Relaxed point defects in Hf2TiC3 (P-3m1)

Each is one defect in a periodic cell, named by the atoms that it adds and removes. Nearby atoms may have rearranged, and its site needn't be the most stable one. Unless it was free, the lattice is the bulk crystal's, which may come from another functional.

One interstitial C atom (C37Hf24Ti12), relaxed in r2SCAN with the lattice free:
73
Lattice="-3.2483 -5.6023 7.8684 -6.4865 0.0221 -7.8485 3.2519 -5.5642 -7.8398" pbc="T T T"
C -3.222 -5.551 -11.754
C -4.843 -8.328 -11.744
Hf -3.28 -7.423 -10.429
Hf -4.879 -4.611 -10.441
Hf -1.608 -4.572 -10.432
C -4.911 -6.487 -9.099
C -3.294 -3.674 -9.103
C -1.564 -6.396 -8.938
C -1.615 -5.559 -7.853
Ti 0.394 -5.584 -7.878
Ti -4.889 -2.738 -7.861
Ti -4.88 -8.365 -7.827
Ti -3.623 -5.537 -7.826
C -1.666 -4.724 -6.766
C -4.853 -10.222 -6.605
C -6.5 -7.432 -6.606
C -3.297 -7.441 -6.602
C 0.064 -7.447 -6.601
C -4.929 -4.614 -6.586
C 1.681 -4.633 -6.605
C -6.463 -1.847 -6.62
C -3.229 -1.842 -6.635
Hf -6.468 -9.282 -5.259
Hf -3.242 -9.294 -5.267
Hf -1.621 -6.549 -5.273
Hf 1.649 -6.51 -5.263
Hf -6.499 -3.7 -5.271
Hf -3.278 -3.697 -5.269
Hf 0.051 -3.698 -5.276
Hf -4.861 -0.909 -5.266
Hf -4.889 -6.505 -5.246
C -0.008 -5.569 -3.951
C -1.626 -2.792 -3.961
C -3.241 -11.153 -3.897
C -4.863 -8.367 -3.905
C -1.615 -8.356 -3.931
C -6.492 -5.57 -3.917
C -3.237 -5.57 -3.94
C -4.855 -2.764 -3.903
Hf -1.589 -10.218 -2.59
Hf -6.495 -7.423 -2.562
Hf -3.236 -7.429 -2.569
Hf -0.01 -7.441 -2.577
Hf -8.107 -4.641 -2.57
Hf -4.867 -4.633 -2.568
Hf -1.62 -4.648 -2.599
Hf -3.204 -1.859 -2.596
Hf 0.018 -1.856 -2.594
C -1.552 -0.942 -1.279
C -3.181 -9.282 -1.235
C 0.022 -9.291 -1.23
C -8.105 -6.501 -1.228
C -4.861 -6.515 -1.225
C -1.625 -6.501 -1.231
C -6.47 -3.709 -1.226
C -3.253 -3.714 -1.23
C -0.018 -3.71 -1.245
Ti -1.598 -8.358 -0.009
Ti -4.876 -8.278 -0.022
Ti -9.654 -5.579 0.008
Ti -6.495 -5.575 0.01
Ti -3.235 -5.583 -0.006
Ti -0.075 -5.58 -0.004
Ti -4.854 -2.88 0.025
Ti -1.593 -2.819 -0.004
C -3.26 -7.45 1.23
C -1.625 -4.657 1.232
C -4.869 -4.643 1.229
Hf -4.863 -6.526 2.572
Hf -1.623 -6.518 2.574
Hf -3.235 -3.735 2.566
C -1.635 -8.395 3.908
C -3.238 -5.589 3.921
